Relaxed structures from a DFT study of atomic H adsorbed on Cu(111)

They can include metastable forms and reference structures, such as a clean host or a free molecule. Learned potentials proposed many of the starting structures, and made any amorphous part.

A slab (Cu64H), relaxed in rev-vdW-DF2 with the first 32 atoms held:
65
Lattice="10.2041 0 0 -5.102 8.837 0 0 0 20" pbc="T T F"
Cu 1.276 0.736 6
Cu 3.826 0.736 6
Cu 6.378 0.736 6
Cu 8.929 0.736 6
Cu 0 2.946 6
Cu 2.551 2.946 6
Cu 5.102 2.946 6
Cu 7.653 2.946 6
Cu -1.276 5.155 6
Cu 1.275 5.155 6
Cu 3.826 5.155 6
Cu 6.378 5.155 6
Cu -2.551 7.364 6
Cu 0 7.364 6
Cu 2.551 7.364 6
Cu 5.102 7.364 6
Cu 0 0 8.083
Cu 2.551 0 8.083
Cu 5.102 0 8.083
Cu 7.653 0 8.083
Cu -1.276 2.209 8.083
Cu 1.275 2.209 8.083
Cu 3.826 2.209 8.083
Cu 6.378 2.209 8.083
Cu -2.551 4.418 8.083
Cu 0 4.418 8.083
Cu 2.551 4.418 8.083
Cu 5.102 4.418 8.083
Cu -3.827 6.628 8.083
Cu -1.276 6.628 8.083
Cu 1.276 6.628 8.083
Cu 3.826 6.628 8.083
Cu -1.306 3.699 10.14
Cu 3.795 3.702 10.15
Cu 6.346 3.698 10.143
Cu -2.581 5.91 10.143
Cu 2.519 5.913 10.148
Cu -3.859 8.118 10.15
Cu 1.245 8.118 10.142
Cu 3.792 8.118 10.148
Cu -0.034 1.489 10.151
Cu 2.52 1.491 10.155
Cu 5.071 1.488 10.151
Cu 7.618 1.51 10.171
Cu 1.245 3.703 10.151
Cu -0.05 5.902 10.171
Cu 5.087 5.9 10.169
Cu -1.304 8.119 10.151
Cu 1.236 0.758 12.214
Cu 3.789 0.758 12.22
Cu 6.336 0.757 12.21
Cu 8.887 0.759 12.209
Cu -0.024 2.959 12.201
Cu 2.512 2.969 12.214
Cu 5.047 2.959 12.198
Cu 1.235 5.179 12.209
Cu 3.785 5.178 12.209
Cu -2.59 7.405 12.198
Cu -0.039 7.39 12.21
Cu 2.51 7.388 12.213
Cu 5.061 7.388 12.209
Cu 7.611 2.966 12.257
Cu -1.314 5.181 12.257
Cu 6.335 5.179 12.264
H 7.62 4.437 13.178

A slab (Cu64H), relaxed in rev-vdW-DF2 with the first 32 atoms held:
65
Lattice="10.2041 0 0 -5.102 8.837 0 0 0 20" pbc="T T F"
Cu 1.276 0.736 6
Cu 3.826 0.736 6
Cu 6.378 0.736 6
Cu 8.929 0.736 6
Cu 0 2.946 6
Cu 2.551 2.946 6
Cu 5.102 2.946 6
Cu 7.653 2.946 6
Cu -1.276 5.155 6
Cu 1.275 5.155 6
Cu 3.826 5.155 6
Cu 6.378 5.155 6
Cu -2.551 7.364 6
Cu 0 7.364 6
Cu 2.551 7.364 6
Cu 5.102 7.364 6
Cu 0 0 8.083
Cu 2.551 0 8.083
Cu 5.102 0 8.083
Cu 7.653 0 8.083
Cu -1.276 2.209 8.083
Cu 1.275 2.209 8.083
Cu 3.826 2.209 8.083
Cu 6.378 2.209 8.083
Cu -2.551 4.418 8.083
Cu 0 4.418 8.083
Cu 2.551 4.418 8.083
Cu 5.102 4.418 8.083
Cu -3.827 6.628 8.083
Cu -1.276 6.628 8.083
Cu 1.276 6.628 8.083
Cu 3.826 6.628 8.083
Cu -0.031 1.491 10.149
Cu 7.619 1.493 10.146
Cu -1.31 3.702 10.146
Cu 1.242 3.701 10.148
Cu 6.345 3.701 10.144
Cu -1.307 8.119 10.12
Cu 3.794 8.12 10.148
Cu 2.528 1.483 10.163
Cu 5.062 1.485 10.163
Cu 3.796 3.701 10.151
Cu -2.582 5.92 10.163
Cu -0.037 5.919 10.163
Cu 2.52 5.909 10.154
Cu 5.071 5.909 10.152
Cu -3.847 8.116 10.163
Cu 1.233 8.119 10.163
Cu 1.216 0.771 12.212
Cu 6.356 0.772 12.209
Cu 8.887 0.759 12.21
Cu -0.04 2.97 12.21
Cu 2.514 2.968 12.206
Cu 5.062 2.971 12.21
Cu 7.609 2.971 12.213
Cu -1.317 5.156 12.208
Cu 1.236 5.179 12.209
Cu 3.787 5.178 12.217
Cu 6.336 5.178 12.21
Cu 2.511 7.386 12.209
Cu 5.065 7.385 12.206
Cu 3.788 0.757 12.258
Cu -2.589 7.387 12.258
Cu -0.047 7.391 12.254
H -1.321 8.127 13.191

A slab (Cu64H), relaxed in rev-vdW-DF2 with the first 32 atoms held:
65
Lattice="10.2041 0 0 -5.102 8.837 0 0 0 20" pbc="T T F"
Cu 1.276 0.736 6
Cu 3.826 0.736 6
Cu 6.378 0.736 6
Cu 8.929 0.736 6
Cu 0 2.946 6
Cu 2.551 2.946 6
Cu 5.102 2.946 6
Cu 7.653 2.946 6
Cu -1.276 5.155 6
Cu 1.275 5.155 6
Cu 3.826 5.155 6
Cu 6.378 5.155 6
Cu -2.551 7.364 6
Cu 0 7.364 6
Cu 2.551 7.364 6
Cu 5.102 7.364 6
Cu 0 0 8.083
Cu 2.551 0 8.083
Cu 5.102 0 8.083
Cu 7.653 0 8.083
Cu -1.276 2.209 8.083
Cu 1.275 2.209 8.083
Cu 3.826 2.209 8.083
Cu 6.378 2.209 8.083
Cu -2.551 4.418 8.083
Cu 0 4.418 8.083
Cu 2.551 4.418 8.083
Cu 5.102 4.418 8.083
Cu -3.827 6.628 8.083
Cu -1.276 6.628 8.083
Cu 1.276 6.628 8.083
Cu 3.826 6.628 8.083
Cu -1.307 3.696 10.142
Cu 1.246 3.697 10.139
Cu 6.347 3.7 10.149
Cu -0.03 5.909 10.142
Cu 5.07 5.911 10.147
Cu -3.861 8.116 10.147
Cu -1.308 8.117 10.149
Cu 3.797 8.116 10.142
Cu -0.034 1.509 10.171
Cu 2.518 1.487 10.151
Cu 5.071 1.489 10.154
Cu 7.623 1.487 10.151
Cu 3.796 3.702 10.151
Cu -2.565 5.898 10.169
Cu 2.501 5.901 10.171
Cu 1.247 8.118 10.151
Cu 1.236 0.756 12.207
Cu 3.788 0.755 12.213
Cu 6.34 0.755 12.219
Cu 8.888 0.753 12.208
Cu 2.529 2.956 12.2
Cu 5.064 2.966 12.213
Cu 7.598 2.956 12.198
Cu 3.787 5.176 12.208
Cu 6.338 5.175 12.209
Cu -2.59 7.385 12.208
Cu -0.038 7.402 12.198
Cu 2.513 7.386 12.209
Cu 5.062 7.385 12.212
Cu -0.041 2.962 12.257
Cu -1.316 5.176 12.262
Cu 1.237 5.177 12.256
H -0.032 4.433 13.183
